Relaxed structures: Fm-3m ScS(100) on P63/mmc Ti2GaC(0001)

3 cells of ScS(100) on 5 of Ti2GaC(0001), with [001] along [1-100]; the film is strained by +2.0% and −1.9% in the plane and +0.2% along its normal. The learned potential PET-MAD placed the film on the substrate, for up to three pairs of terminations. DFT then relaxed up to 6 Å on each side of the interface, with the rest of the substrate held and the rest of the film rigid, and the same atoms of each slab alone.

The interface (10 C, 10 Ga, 15 S, 15 Sc and 20 Ti atoms), relaxed in r2SCAN+rVV10:
70
Lattice="0 5.3077 0 -7.6609 -2.6538 0 0 0 38.4" pbc="T T F"
Ga -7.66 -0.885 7.252
Ga -4.595 -0.885 7.252
Ga -6.127 1.769 7.252
Ga -3.063 1.769 7.252
Ga -1.531 4.423 7.252
Ti -6.131 -1.769 9.378
Ti -4.598 0.885 9.378
Ti -1.534 0.885 9.378
Ti -3.066 3.539 9.378
Ti -0.002 3.539 9.378
C -6.131 -0.001 10.535
C -3.067 -0.001 10.535
C -0.002 -0.001 10.535
C -4.599 2.653 10.535
C -1.534 2.653 10.535
Ti -4.599 -0.884 11.675
Ti -6.131 1.769 11.675
Ti -3.067 1.769 11.675
Ti -0.002 1.769 11.675
Ti -1.535 4.423 11.675
Ga -6.129 -1.769 13.833
Ga -4.597 0.885 13.833
Ga -1.532 0.885 13.833
Ga -3.064 3.538 13.833
Ga 0 3.538 13.833
Ti -7.659 -0.888 16.014
Ti -4.606 -0.876 16.017
Ti -6.129 1.775 16.012
Ti -3.054 1.777 16.019
Ti -1.531 4.43 16.016
C -7.659 2.651 17.143
C -6.115 0.004 17.163
C -3.055 0.016 17.155
C -4.602 2.67 17.154
C -1.543 2.659 17.167
Ti -7.658 0.858 18.243
Ti -6.143 -1.771 18.329
Ti -4.559 0.915 18.29
Ti -1.513 0.882 18.333
Ti -3.104 3.57 18.292
S -7.652 -0.57 20.347
S -2.537 -0.511 20.476
S -5.096 2.142 20.475
Sc -5.086 -0.524 20.912
Sc -2.548 2.132 20.917
Sc -7.648 2.15 20.907
Sc -2.536 -0.496 23.149
Sc -5.098 2.157 23.148
Sc -7.647 -0.558 23.151
S -5.091 -0.502 23.388
S -7.647 2.11 23.387
S -2.54 2.151 23.391
S -7.647 -0.516 25.917
Sc -5.093 -0.516 25.917
S -2.539 -0.516 25.917
Sc -7.647 2.138 25.917
S -5.093 2.138 25.917
Sc -2.539 2.138 25.917
Sc -7.648 -0.522 28.544
S -5.096 -0.523 28.459
Sc -2.541 -0.522 28.544
S -7.65 2.131 28.459
Sc -5.095 2.132 28.544
S -2.542 2.131 28.459
Sc -5.097 -0.52 30.92
Sc -7.651 2.134 30.92
Sc -2.543 2.134 30.92
S -7.651 -0.52 31.23
S -2.543 -0.52 31.23
S -5.097 2.134 31.23

The strained slab of Fm-3m ScS(100) alone (15 S and 15 Sc atoms), relaxed in r2SCAN+rVV10:
30
Lattice="0 5.3077 0 -7.6609 -2.6538 0 0 0 24" pbc="T T F"
S -7.64 -0.484 6.643
S -2.533 -0.484 6.644
S -5.087 2.17 6.644
Sc -5.087 -0.485 6.989
Sc -7.641 2.17 6.989
Sc -2.533 2.17 6.989
Sc -7.639 -0.485 9.326
Sc -2.532 -0.485 9.326
Sc -5.085 2.169 9.326
S -5.086 -0.485 9.453
S -7.639 2.169 9.453
S -2.532 2.169 9.453
S -7.638 -0.482 12.004
Sc -5.085 -0.482 12.004
S -2.531 -0.482 12.004
Sc -7.638 2.172 12.004
S -5.085 2.172 12.004
Sc -2.531 2.172 12.004
S -5.088 -0.488 14.546
S -7.641 2.166 14.546
S -2.534 2.166 14.546
Sc -7.64 -0.487 14.631
Sc -2.533 -0.487 14.631
Sc -5.086 2.167 14.631
Sc -5.088 -0.485 17.007
Sc -7.642 2.168 17.007
Sc -2.535 2.168 17.007
S -7.642 -0.486 17.317
S -2.535 -0.486 17.317
S -5.089 2.168 17.317

The interface (10 C, 10 Ga, 15 S, 15 Sc and 20 Ti atoms), relaxed in r2SCAN+rVV10:
70
Lattice="0 5.3077 0 -7.6609 -2.6538 0 0 0 38.4" pbc="T T F"
Ti -7.66 -0.885 6.854
Ti -4.596 -0.885 6.854
Ti -6.128 1.769 6.854
Ti -3.063 1.769 6.854
Ti -1.531 4.423 6.854
C -6.126 -0.001 7.998
C -3.062 -0.001 7.998
C -7.658 2.653 7.998
C -4.594 2.653 7.998
C -1.53 2.653 7.998
Ti -6.126 -1.769 9.139
Ti -7.658 0.885 9.139
Ti -4.593 0.885 9.139
Ti -1.529 0.885 9.139
Ti -3.061 3.539 9.139
Ga -4.597 -0.885 11.302
Ga -6.129 1.769 11.302
Ga -3.064 1.769 11.302
Ga 0 1.769 11.302
Ga -1.532 4.423 11.302
Ti -6.129 -1.776 13.489
Ti -4.6 0.888 13.494
Ti -1.543 0.883 13.492
Ti -3.071 3.528 13.498
Ti -0.008 3.528 13.486
C -6.136 -0.005 14.621
C -3.07 0.001 14.634
C -4.601 2.637 14.641
C -1.541 2.638 14.634
C -0.009 5.3 14.612
Ti -7.654 -0.902 15.773
Ti -4.602 -0.883 15.76
Ti -6.162 1.762 15.781
Ti -3.061 1.759 15.826
Ti -1.539 4.406 15.761
Ga -5.942 -1.813 17.994
Ga -1.219 0.74 18.013
Ga -4.729 0.828 17.951
Ga -0.234 3.438 18.011
Ga -3.149 3.68 18.001
Sc -7.077 -0.6 20.343
Sc -1.892 -0.626 20.415
Sc -4.489 2.294 20.366
S -4.494 -0.462 21.093
S -7.015 2.098 21.091
S -1.954 2.087 21.088
S -7.052 -0.535 23.608
Sc -4.497 -0.518 23.592
S -1.942 -0.538 23.602
Sc -7.049 2.119 23.601
S -4.496 2.131 23.613
Sc -1.942 2.115 23.602
Sc -7.049 -0.534 26.241
S -4.496 -0.533 26.241
Sc -1.942 -0.533 26.241
S -7.049 2.12 26.241
Sc -4.496 2.12 26.241
S -1.942 2.12 26.241
S -7.052 -0.54 28.784
S -1.945 -0.54 28.784
S -4.499 2.114 28.784
Sc -4.497 -0.539 28.868
Sc -7.051 2.115 28.868
Sc -1.944 2.115 28.868
Sc -7.053 -0.537 31.244
Sc -1.946 -0.537 31.244
Sc -4.5 2.117 31.244
S -4.5 -0.538 31.555
S -7.053 2.116 31.555
S -1.946 2.116 31.555
